Relaxed structures from a DFT study of an O vacancy near the interface of amorphous HfO2 on amorphous In3GaZn2O8

They can include metastable forms and reference structures, such as a clean host or a free molecule. Learned potentials proposed many of the starting structures, and made any amorphous part.

A reaction's end (Ga10H2Hf40In30O159Zn20, charge +2), relaxed in HSE06:
261
Lattice="11 0 0 0 11 0 0 0 26.6804" pbc="T T T"
O 7.843 0.876 0.001
O 4.409 5.628 0.306
O 4.773 0.077 0.582
In 1.912 9.424 0.621
O 0.568 7.854 0.717
O 3.597 8.266 0.651
Ga 0.947 4.181 0.754
In 9.471 2.097 0.863
O 10.541 5.502 0.967
Zn 4.938 1.947 1.075
O 7.392 9.672 1.387
O 7.052 5.478 1.525
Zn 6.924 7.548 1.508
O 8.929 7.5 1.566
In 9.558 9.599 1.748
O 0.536 2.792 1.974
O 1.983 5.188 1.967
In 3.705 6.539 2.04
In 4.838 9.58 2.007
O 0.599 10.32 1.96
Zn 7.169 0.511 2.095
Ga 0.724 6.597 2.238
In 1.677 1.112 2.335
O 9.171 0.578 2.44
O 3.48 2.228 2.446
O 6.364 2.376 2.437
In 8.919 5.369 2.424
Zn 5.962 4.234 2.464
O 9.088 3.309 2.781
O 5.348 7.696 2.775
O 3.001 10.444 2.884
O 2.093 7.583 2.999
Zn 3.038 3.919 3.311
O 4.615 5.116 3.455
O 5.767 10.804 3.492
O 10.547 6.16 3.604
Zn 4.213 0.914 3.808
In 1.447 9.303 3.816
Zn 7.677 2.471 3.946
O 10.2 9.216 3.875
In 10.973 3.512 4.008
O 0.646 1.344 4.279
O 7.947 5.732 4.294
In 9.871 0.226 4.517
In 5.736 6.668 4.695
In 9.215 7.495 4.688
O 1.842 4.055 4.773
O 7.244 8.197 4.793
O 7.952 0.758 4.952
In 6.606 10.023 5.305
O 3.413 1.311 5.463
O 3.769 6.959 5.636
O 7.056 3.165 5.679
O 9.811 3.755 5.652
O 1.809 9.302 5.81
Ga 8.087 4.715 5.878
In 1.504 1.163 6.288
In 2.591 5.301 6.261
O 4.709 9.748 6.276
O 6.31 5.593 6.358
O 10.637 0.085 6.503
O 9.867 7.968 6.571
Ga 3.344 8.498 6.551
Ga 4.226 0.436 6.893
Zn 5.505 3.649 6.883
In 7.589 1.479 6.986
Zn 0.269 9.209 7.022
O 7.409 10.406 7.193
O 5.526 1.612 7.372
O 3.835 4.303 7.511
O 8.804 5.33 7.487
O 1.007 5.555 7.503
In 10.578 4.008 7.692
O 2.72 0.306 7.907
O 0.847 2.281 7.94
Ga 9.145 7.064 7.963
O 9.085 2.342 8.058
Zn 6.361 6.081 8.196
O 2.847 8.125 8.279
In 10.288 0.607 8.579
O 7.534 7.581 8.745
O 6.336 4.102 8.796
O 0.477 9.801 8.88
Zn 1.482 6.744 9.011
In 7.028 9.675 9.077
O 10.417 7.047 9.296
Zn 5.41 1.331 9.403
Zn 2.124 1.951 9.392
In 2.628 9.804 9.546
In 4.314 4.474 9.568
O 5.005 10.399 9.57
O 7.286 1.281 9.683
In 8.03 3.393 9.739
O 9.034 10.062 9.725
O 10.052 4.249 9.802
O 3.986 2.465 9.899
O 5.279 6.425 9.853
O 2.666 5.666 10.265
Ga 10.505 8.823 10.276
O 10.424 1.2 10.535
O 1.339 8.059 10.722
O 2.326 0.454 10.763
Ga 9.813 5.921 10.778
In 7.015 7.077 11.005
O 8.018 5.286 11.145
In 3.786 7.193 11.144
O 6.655 9.092 11.15
In 8.495 0.601 11.231
O 1.65 2.957 11.205
O 9.172 7.677 11.333
Ga 5.174 10.137 11.538
In 10.617 3.023 11.598
O 3.586 9.154 11.579
O 8.524 2.714 11.744
Zn 0.757 0.385 11.853
In 3.586 1.908 11.946
O 4.052 4.062 12.102
In 2.047 4.775 12.113
O 10.813 9.688 12.105
O 5.442 0.869 12.233
O 10.891 5.245 12.165
O 5.418 6.75 12.56
In 1.334 8.324 12.807
Zn 8.054 4.225 12.861
O 8.067 10.723 13.013
In 9.126 8.812 13.092
O 10.843 1.493 13.194
Ga 5.008 5.081 13.249
O 2.616 6.592 13.184
O 2.643 1.024 13.61
O 6.409 4.044 13.75
O 5.245 9.854 13.706
O 10.703 7.499 13.87
O 1.226 3.92 13.954
Zn 5.875 8.037 14.019
O 7.737 7.729 14.075
Hf 6.426 0.362 14.245
Hf 10.973 5.578 14.336
Zn 3.413 10.364 14.339
O 9.191 4.611 14.38
Zn 9.843 0.689 14.74
Hf 1.202 2.024 14.712
O 2.253 8.752 14.704
O 4.365 5.252 15
O 5.212 1.88 15.067
Hf 3.183 6.933 15.327
O 8.187 0.191 15.446
O 0.58 10.999 15.506
Zn 8.271 6.71 15.552
O 10.397 2.425 15.687
Hf 5.866 3.821 15.715
O 4.903 7.97 15.706
O 1.474 5.903 15.775
O 5.92 10.764 16.241
O 2.422 2.352 16.329
O 7.536 2.662 16.304
O 9.993 5.913 16.256
O 3.241 10.657 16.307
Hf 9.193 3.872 16.371
O 7.031 5.343 16.354
Hf 1.469 9.664 16.669
Hf 4.377 1.214 16.832
O 7.654 7.89 17.067
Hf 7.839 0.79 17.328
O 4.825 3.32 17.346
O 2.537 7.711 17.266
O 10.849 8.231 17.334
Hf 5.869 8.915 17.285
Hf 0.592 6.316 17.575
O 10.987 3.977 17.657
O 9.603 10.639 17.941
Hf 1.782 3.068 18.046
O 8.536 4.534 18.217
O 5.971 1.223 18.32
Hf 6.995 5.958 18.346
Hf 9.119 8.702 18.338
O 5.263 7.295 18.358
O 7.297 9.989 18.491
O 8.995 1.915 18.622
O 2.118 5.029 18.62
O 1.941 10.138 18.567
O 3.346 1.845 18.718
O 4.744 9.764 18.876
O 0.732 1.744 19.174
Hf 3.432 8.155 19.158
Hf 5.215 2.93 19.398
Hf 9.896 3.603 19.446
O 8.267 7.093 19.444
O 5.993 4.749 19.485
O 10.641 5.875 19.456
Hf 9.978 0.397 19.818
O 1.463 7.67 19.758
Hf 2.518 0.456 20.043
O 10.066 9.096 20.108
Hf 6.205 10.96 20.112
Hf 1.565 5.725 20.481
O 3.663 6.623 20.525
O 6.752 2.154 20.553
O 4.511 0.939 20.738
O 0.554 3.944 20.82
O 8.678 4.501 20.788
O 2.947 9.492 20.932
O 8.177 10.832 20.872
O 0.646 10.962 21.011
O 9.725 2.07 21.093
O 4.244 3.6 21.057
Hf 9.31 6.364 21.095
Hf 0.754 8.914 21.302
O 2.303 1.839 21.66
O 5.965 9.684 21.761
O 0.173 6.853 21.883
Hf 7.516 3.303 21.983
Hf 4.501 5.418 21.982
O 7.99 7.623 21.994
Hf 0.453 2.327 22.096
O 2.366 5.41 22.328
O 6.488 5.052 22.359
Hf 8.009 9.556 22.484
Hf 4.119 2.106 22.598
Hf 4.114 9.132 22.652
O 10.124 9.412 22.89
O 1.986 8.368 23.021
O 8.958 5.509 23.094
O 4.986 7.257 23.141
O 3.982 0.051 23.175
O 6.126 2.246 23.215
O 4.131 4.057 23.507
Hf 1.462 6.525 23.645
O 0.5 0.874 23.698
O 8.589 2.856 23.661
Hf 7.252 6.56 23.677
O 0.387 3.46 23.774
O 8.36 0.056 24.124
O 7.358 8.597 24.229
H 1.232 9.101 24.477
O 3.22 1.95 24.584
Hf 10.204 10.594 24.564
Hf 9.64 4.335 24.679
O 3.922 9.12 24.779
O 10.966 6.147 24.944
O 2.939 6.154 24.927
O 6.019 0.159 25.029
Hf 7.173 1.926 24.984
O 5.83 5.71 24.985
H 0.855 9.147 25.159
Hf 4.007 0.116 25.25
Hf 1.159 1.991 25.301
Hf 3.985 4.213 25.467
O 8.421 6.082 25.489
Hf 4.552 7.297 25.571
Hf 7.271 9.844 25.94
O 5.493 2.927 26.096
O 8.224 3.45 26.058
O 9.432 9.194 26.061
O 10.655 0.817 26.152
O 10.755 3.326 26.202
O 2.194 0.231 26.284
O 2.29 3.522 26.329
Zn 6.91 4.884 26.389
Hf 9.904 7.138 26.41
O 6.146 8.201 26.473
